Relaxed structures: P-31m Ta2N(0001) on Pm-3m MgAu(110)

5 cells of Ta2N(0001) on 8 of MgAu(110), with [1-100] along [1-10]; the film is strained by +0.6% and −1.4% in the plane and +0.6% along its normal. The learned potential PET-MAD placed the film on the substrate, for up to three pairs of terminations. DFT then relaxed up to 6 Å on each side of the interface, with the rest of the substrate held and the rest of the film rigid, and the same atoms of each slab alone.

The strained slab of P-31m Ta2N(0001) alone (45 N and 90 Ta atoms), relaxed in r2SCAN+rVV10:
135
Lattice="0 9.2018 0 -13.0132 -4.6009 0 0 0 26.88" pbc="T T F"
N -12.874 -3.775 6.811
N -12.875 -0.7 6.811
N -7.669 -0.7 6.811
N -2.464 -0.7 6.811
N -10.271 0.826 6.811
N -5.066 0.826 6.811
N -10.272 3.901 6.811
N -5.067 3.901 6.811
N -7.668 5.426 6.811
N -2.463 5.426 6.811
Ta -11.144 -3.806 7.748
Ta -8.481 -2.238 7.724
Ta -11.145 -0.668 7.748
Ta -5.939 -0.668 7.747
Ta -8.541 0.795 7.748
Ta -3.336 0.795 7.748
Ta -11.084 2.363 7.724
Ta -5.878 2.363 7.724
Ta -0.673 2.363 7.724
Ta -8.542 3.933 7.747
Ta -3.337 3.933 7.747
Ta -5.938 5.396 7.748
Ta -0.733 5.396 7.748
Ta -3.276 6.964 7.724
Ta -0.734 8.534 7.747
N -10.243 -2.236 9.002
N -12.846 2.365 9.002
N -7.64 2.365 9.002
N -2.435 2.365 9.002
N -5.038 6.965 9.002
Ta -11.986 -2.237 10.185
Ta -6.781 -2.237 10.185
Ta -9.364 -0.693 10.171
Ta -4.159 -0.693 10.171
Ta -11.967 0.823 10.174
Ta -6.762 0.823 10.174
Ta -1.556 0.823 10.174
Ta -9.384 2.364 10.185
Ta -4.178 2.364 10.185
Ta -11.967 3.908 10.171
Ta -6.762 3.908 10.171
Ta -1.556 3.908 10.171
Ta -9.364 5.424 10.174
Ta -4.159 5.424 10.174
Ta -1.576 6.965 10.185
N -12.841 -3.778 11.442
N -12.841 -0.697 11.441
N -7.636 -0.697 11.441
N -2.431 -0.697 11.441
N -10.238 0.823 11.442
N -5.033 0.823 11.442
N -10.239 3.904 11.441
N -5.033 3.904 11.441
N -7.635 5.424 11.442
N -2.43 5.423 11.442
Ta -11.103 -3.771 12.702
Ta -8.498 -2.238 12.694
Ta -11.104 -0.709 12.704
Ta -5.899 -0.709 12.704
Ta -8.501 0.83 12.702
Ta -3.295 0.83 12.702
Ta -11.101 2.363 12.694
Ta -5.895 2.363 12.694
Ta -0.69 2.363 12.694
Ta -8.502 3.892 12.704
Ta -3.296 3.892 12.704
Ta -5.898 5.431 12.702
Ta -0.693 5.431 12.702
Ta -3.293 6.964 12.694
Ta -0.694 8.493 12.704
N -10.236 -2.24 13.92
N -12.839 2.361 13.92
N -7.634 2.361 13.92
N -2.428 2.361 13.92
N -5.031 6.962 13.92
Ta -11.977 -2.238 15.147
Ta -6.771 -2.238 15.147
Ta -9.368 -0.707 15.138
Ta -4.163 -0.707 15.138
Ta -11.968 0.832 15.133
Ta -6.763 0.832 15.133
Ta -1.557 0.832 15.133
Ta -9.374 2.363 15.147
Ta -4.169 2.363 15.147
Ta -11.971 3.894 15.138
Ta -6.766 3.894 15.138
Ta -1.561 3.894 15.138
Ta -9.365 5.433 15.133
Ta -4.16 5.433 15.133
Ta -1.566 6.964 15.147
N -12.835 -3.785 16.391
N -12.837 -0.685 16.392
N -7.632 -0.685 16.392
N -2.426 -0.685 16.392
N -10.233 0.816 16.391
N -5.027 0.816 16.391
N -10.234 3.916 16.392
N -5.029 3.916 16.392
N -7.63 5.417 16.391
N -2.425 5.417 16.391
Ta -8.504 -2.239 17.605
Ta -11.106 -0.716 17.647
Ta -5.901 -0.716 17.647
Ta -11.107 2.362 17.605
Ta -5.902 2.362 17.605
Ta -0.696 2.362 17.605
Ta -8.503 3.885 17.647
Ta -3.298 3.885 17.647
Ta -3.299 6.963 17.605
Ta -0.695 8.486 17.647
Ta -11.109 -3.766 17.659
Ta -8.507 0.835 17.659
Ta -3.301 0.835 17.659
Ta -5.904 5.436 17.659
Ta -0.699 5.436 17.659
N -10.203 -2.237 18.839
N -12.806 2.364 18.839
N -7.6 2.364 18.839
N -2.395 2.364 18.839
N -4.998 6.965 18.839
Ta -9.252 -0.663 19.976
Ta -4.047 -0.663 19.976
Ta -11.839 0.796 19.977
Ta -6.634 0.796 19.977
Ta -1.428 0.796 19.977
Ta -11.855 3.938 19.976
Ta -6.65 3.938 19.976
Ta -1.445 3.938 19.976
Ta -9.236 5.397 19.977
Ta -4.031 5.397 19.977
Ta -11.924 -2.221 20.072
Ta -6.719 -2.221 20.072
Ta -9.321 2.38 20.072
Ta -4.116 2.38 20.072
Ta -1.513 6.981 20.072
